Relaxed structures: Pmc21 AlInN2(010) [wurtzite (10-10)] on P3221 SiO2(10-10)

3 cells of AlInN2(010) on 2 of SiO2(10-10), with [001] along [0001]; the film is strained by +0.3% and −1.2% in the plane and +0.4% along its normal. The learned potential PET-MAD placed the film on the substrate, for up to three pairs of terminations. DFT then relaxed up to 6 Å on each side of the interface, with the rest of the substrate held and the rest of the film rigid, and the same atoms of each slab alone.

The strained slab of Pmc21 AlInN2(010) [wurtzite (10-10)] alone (24 Al, 24 In and 48 N atoms), relaxed in r2SCAN+rVV10:
96
Lattice="0 5.3827 0 -9.748 0 0 0 0 34.56" pbc="T T F"
N -9.345 4.863 6.804
N -6.096 4.862 6.804
N -2.846 4.862 6.804
In -9.345 2.822 6.941
In -6.096 2.822 6.941
In -2.846 2.822 6.941
Al -7.72 5.343 7.593
Al -4.471 5.343 7.593
Al -1.222 5.343 7.593
N -7.72 1.838 7.843
N -4.471 1.838 7.843
N -1.222 1.838 7.843
N -7.72 4.527 9.363
N -4.471 4.527 9.363
N -1.222 4.527 9.363
Al -7.72 2.659 9.572
Al -4.471 2.659 9.572
Al -1.222 2.659 9.572
N -9.345 2.122 10.412
N -6.096 2.122 10.412
N -2.846 2.122 10.412
In -9.345 5.322 10.466
In -6.096 5.322 10.466
In -2.846 5.322 10.466
In -9.346 2.644 12.507
In -6.096 2.644 12.507
In -2.847 2.644 12.507
N -9.346 4.824 12.582
N -6.097 4.824 12.582
N -2.847 4.824 12.582
Al -7.721 5.341 13.461
Al -4.472 5.341 13.461
Al -1.223 5.341 13.461
N -7.721 1.835 13.619
N -4.472 1.835 13.619
N -1.222 1.835 13.619
N -7.721 4.526 15.154
N -4.472 4.526 15.154
N -1.222 4.526 15.154
Al -7.721 2.65 15.312
Al -4.472 2.65 15.312
Al -1.223 2.65 15.312
N -9.346 2.133 16.19
N -6.097 2.133 16.19
N -2.847 2.133 16.19
In -9.346 5.336 16.266
In -6.096 5.336 16.266
In -2.847 5.336 16.266
In -9.346 2.644 18.293
In -6.096 2.644 18.293
In -2.847 2.644 18.293
N -9.346 4.824 18.369
N -6.097 4.824 18.369
N -2.847 4.824 18.369
Al -7.721 5.341 19.247
Al -4.472 5.341 19.247
Al -1.223 5.341 19.247
N -7.721 1.835 19.405
N -4.472 1.835 19.405
N -1.222 1.835 19.405
N -7.721 4.526 20.94
N -4.472 4.526 20.94
N -1.222 4.526 20.94
Al -7.721 2.65 21.098
Al -4.472 2.65 21.098
Al -1.223 2.65 21.098
N -9.346 2.133 21.977
N -6.097 2.133 21.977
N -2.847 2.133 21.977
In -9.346 5.336 22.052
In -6.096 5.336 22.052
In -2.847 5.336 22.052
In -9.347 2.631 24.082
In -6.098 2.631 24.082
In -2.848 2.631 24.082
N -9.347 4.813 24.141
N -6.097 4.813 24.141
N -2.848 4.813 24.141
Al -7.721 5.352 24.971
Al -4.472 5.352 24.971
Al -1.223 5.352 24.971
N -7.723 1.839 25.195
N -4.473 1.839 25.195
N -1.224 1.839 25.195
N -7.723 4.539 26.708
N -4.474 4.539 26.708
N -1.225 4.539 26.708
Al -7.721 2.663 26.956
Al -4.472 2.663 26.956
Al -1.222 2.663 26.956
In -9.348 0.152 27.589
In -6.099 0.152 27.589
In -2.849 0.152 27.589
N -9.346 2.183 27.756
N -6.097 2.183 27.756
N -2.848 2.183 27.756

The interface (24 Al, 24 In, 48 N, 60 O and 30 Si atoms), relaxed in r2SCAN+rVV10:
186
Lattice="0 5.3827 0 -9.748 0 0 0 0 56" pbc="T T F"
O -8.764 3.945 6.694
O -3.89 3.945 6.694
O -6.995 0.761 6.932
O -2.122 0.761 6.932
Si -8.28 5.165 7.483
Si -3.406 5.165 7.483
Si -5.91 1.584 7.701
Si -1.036 1.584 7.701
O -9.342 1.032 7.789
O -4.468 1.032 7.789
O -6.19 2.802 8.645
O -1.316 2.802 8.645
O -7.778 4.863 9.047
O -2.904 4.863 9.047
Si -7.112 3.586 9.743
Si -2.238 3.586 9.743
O -8.122 2.469 10.318
O -3.248 2.469 10.318
O -6.176 4.16 10.929
O -1.302 4.16 10.929
O -5.216 1.18 11.452
O -0.342 1.18 11.452
Si -8.619 1.802 11.697
Si -3.745 1.802 11.697
Si -6.179 0 11.998
Si -1.305 0 11.998
O -7.656 0.604 12.224
O -2.782 0.604 12.224
O -8.641 2.984 12.792
O -3.767 2.984 12.792
O -5.636 4.779 13.39
O -0.762 4.779 13.39
Si -9.575 3.588 13.958
Si -4.701 3.588 13.958
O -5.636 2.398 14.527
O -0.762 2.398 14.527
O -8.641 4.193 15.125
O -3.767 4.193 15.125
O -7.656 1.19 15.693
O -2.782 1.19 15.693
Si -6.179 1.794 15.919
Si -1.305 1.794 15.919
Si -8.616 0 16.219
Si -3.742 0 16.219
O -5.219 0.604 16.445
O -0.345 0.604 16.445
O -6.204 2.984 17.013
O -1.33 2.984 17.013
O -8.073 4.779 17.611
O -3.199 4.779 17.611
Si -7.138 3.588 18.179
Si -2.264 3.588 18.179
O -8.073 2.398 18.748
O -3.199 2.398 18.748
O -6.204 4.193 19.346
O -1.33 4.193 19.346
O -5.219 1.19 19.914
O -0.345 1.19 19.914
Si -8.616 1.794 20.14
Si -3.742 1.794 20.14
Si -6.179 0 20.44
Si -1.305 0 20.44
O -7.656 0.604 20.666
O -2.782 0.604 20.666
O -8.641 2.984 21.234
O -3.767 2.984 21.234
O -5.642 4.745 21.829
O -0.75 4.822 21.836
Si -9.562 3.625 22.366
Si -4.638 3.634 22.449
O -0.772 2.438 22.881
O -5.468 2.505 23.273
O -8.551 4.2 23.472
O -3.682 4.365 23.524
O -7.414 1.072 24.187
O -2.686 1.271 24.214
Si -1.192 1.861 24.317
Si -6.041 1.81 24.616
Si -8.539 5.372 24.579
O -0.258 0.618 24.721
Si -3.567 0.027 24.75
O -5.006 0.673 25.191
O -1.018 3.095 25.363
O -6.303 2.873 25.834
O -8.222 4.633 25.975
O -2.973 4.614 26.041
Si -2.027 3.39 26.617
O -8.53 1.906 26.717
Si -7.683 3.267 26.67
O -2.658 1.917 26.92
N -1.365 3.94 28.163
In -7.871 0.651 28.27
In -4.503 0.667 28.343
In -1.435 0.755 28.276
N -7.725 3.86 28.327
N -4.56 3.97 28.478
Al -9.458 3.335 29.131
N -6.212 1.479 29.342
Al -6.115 3.384 29.258
Al -3.021 3.381 29.287
N -9.515 1.467 29.376
N -2.962 1.521 29.551
N -9.474 4.155 30.832
N -6.234 4.156 30.973
N -2.924 4.176 30.992
Al -9.486 0.649 31.075
Al -6.22 0.653 31.08
Al -2.964 0.658 31.174
N -7.857 1.168 31.948
N -4.616 1.176 31.992
N -1.32 1.17 32.004
In -7.868 3.35 32.032
In -1.307 3.341 32.047
In -4.585 3.357 32.053
In -7.843 0.653 34.074
In -4.593 0.653 34.074
In -1.344 0.653 34.074
N -7.843 3.857 34.15
N -4.593 3.857 34.15
N -1.344 3.857 34.15
Al -9.467 3.34 35.028
Al -6.218 3.34 35.028
Al -2.969 3.34 35.028
N -9.467 1.463 35.187
N -6.218 1.463 35.187
N -2.968 1.463 35.187
N -9.467 4.154 36.721
N -6.218 4.154 36.721
N -2.968 4.154 36.721
Al -9.467 0.648 36.88
Al -6.218 0.648 36.88
Al -2.968 0.648 36.88
N -7.843 1.165 37.758
N -4.593 1.165 37.758
N -1.344 1.165 37.758
In -7.843 3.345 37.834
In -4.593 3.345 37.834
In -1.344 3.345 37.834
In -7.843 0.653 39.861
In -4.593 0.653 39.861
In -1.344 0.653 39.861
N -7.843 3.857 39.937
N -4.593 3.857 39.937
N -1.344 3.857 39.937
Al -9.467 3.34 40.815
Al -6.218 3.34 40.815
Al -2.969 3.34 40.815
N -9.467 1.463 40.973
N -6.218 1.463 40.973
N -2.968 1.463 40.973
N -9.467 4.154 42.508
N -6.218 4.154 42.508
N -2.968 4.154 42.508
Al -9.467 0.648 42.666
Al -6.218 0.648 42.666
Al -2.968 0.648 42.666
N -7.843 1.165 43.544
N -4.593 1.165 43.544
N -1.344 1.165 43.544
In -7.843 3.345 43.62
In -4.593 3.345 43.62
In -1.344 3.345 43.62
In -7.844 0.667 45.65
In -4.594 0.667 45.65
In -1.345 0.667 45.65
N -7.843 3.867 45.709
N -4.594 3.867 45.709
N -1.345 3.867 45.709
Al -9.467 3.329 46.539
Al -6.218 3.329 46.539
Al -2.969 3.329 46.539
N -9.469 1.459 46.762
N -6.219 1.459 46.762
N -2.97 1.459 46.762
N -9.469 4.141 48.276
N -6.22 4.141 48.276
N -2.971 4.141 48.276
Al -9.467 0.635 48.524
Al -6.218 0.635 48.524
Al -2.968 0.635 48.524
In -7.845 3.146 49.157
In -4.595 3.146 49.157
In -1.346 3.146 49.157
N -7.843 1.114 49.324
N -4.594 1.114 49.324
N -1.344 1.114 49.324
